Relaxed structures: Si0.59375Ge0.40625/Si0.4375Ge0.5625 on Si0.5Ge0.5(001)

Each layer is strained to the substrate's lattice, and an alloy is one quasirandom cell.

A superlattice of the two layers (Ge45Si51), relaxed in r2SCAN:
96
Lattice="7.8362 0 0 0 7.8362 0 0 0 33.1172" pbc="T T T"
Ge 3.919 0.012 0.737
Si 3.922 3.908 0.699
Ge 7.833 3.925 0.692
Ge 0 7.831 0.708
Si 1.951 0.002 2.104
Si 1.984 3.916 2.058
Si 5.853 3.942 2.056
Si 5.886 7.814 2.103
Si 1.96 1.971 3.42
Ge 5.875 1.975 3.445
Si 1.945 5.865 3.399
Si 5.891 5.862 3.425
Si 0.037 1.994 4.788
Si 3.88 1.966 4.799
Si 0.014 5.84 4.754
Ge 3.905 5.871 4.793
Si 3.901 0.028 6.137
Si 0.04 3.926 6.141
Ge 0.017 7.826 6.116
Si 3.88 3.89 6.16
Ge 5.849 0.004 7.51
Si 1.958 3.917 7.534
Ge 5.881 3.913 7.481
Ge 1.988 0 7.565
Si 1.94 1.993 8.913
Ge 5.899 1.969 8.936
Si 1.993 5.841 8.907
Ge 5.84 5.865 8.93
Si 0.033 1.966 10.285
Ge 3.885 1.999 10.32
Si 3.88 5.838 10.315
Ge 0.036 5.871 10.28
Ge 0.02 0.029 11.685
Ge 0.015 3.89 11.699
Si 3.902 3.947 11.724
Ge 3.898 7.806 11.691
Si 5.863 3.938 13.043
Si 5.879 7.818 13.04
Si 1.957 0.005 13.094
Si 1.973 3.915 13.096
Si 1.966 1.953 14.441
Ge 5.867 1.957 14.414
Si 1.927 5.884 14.41
Si 5.909 5.881 14.382
Ge 3.926 5.882 15.741
Si 0.016 1.933 15.78
Si 3.899 1.955 15.794
Si 7.829 5.903 15.763
Ge 0.001 3.92 17.123
Si 7.814 7.833 17.136
Ge 3.941 0.013 17.179
Ge 3.917 3.906 17.169
Si 5.914 7.821 18.537
Ge 1.942 3.941 18.586
Ge 5.894 3.934 18.582
Ge 1.921 7.814 18.551
Si 5.914 5.918 19.922
Ge 1.944 1.949 19.995
Ge 5.893 1.916 19.966
Si 1.925 5.888 19.962
Si 3.927 1.944 21.338
Ge 3.929 5.892 21.283
Si 7.827 5.913 21.308
Si 7.828 1.926 21.376
Ge 3.918 0.015 22.74
Ge 3.95 3.902 22.71
Ge 7.804 3.935 22.683
Si 7.834 7.819 22.713
Ge 1.946 3.94 24.112
Si 5.89 3.94 24.109
Si 1.925 7.812 24.083
Si 5.909 7.813 24.082
Si 5.887 5.886 25.434
Ge 1.918 1.916 25.494
Ge 5.917 1.949 25.462
Si 1.949 5.915 25.463
Ge 3.926 5.895 26.812
Ge 7.827 5.914 26.847
Ge 3.927 1.944 26.874
Si 7.825 1.922 26.904
Ge 7.835 3.902 28.24
Si 7.804 0.013 28.279
Ge 3.918 3.938 28.257
Ge 3.952 7.818 28.3
Ge 1.951 3.942 29.683
Ge 5.884 3.944 29.683
Ge 1.928 7.815 29.667
Si 5.907 7.813 29.68
Ge 5.876 1.933 31.077
Ge 1.963 1.957 31.101
Si 1.927 5.882 31.069
Si 5.91 5.903 31.057
Si 0 5.882 32.417
Ge 3.919 5.865 32.414
Si 3.927 1.971 32.477
Si 7.83 1.956 32.454
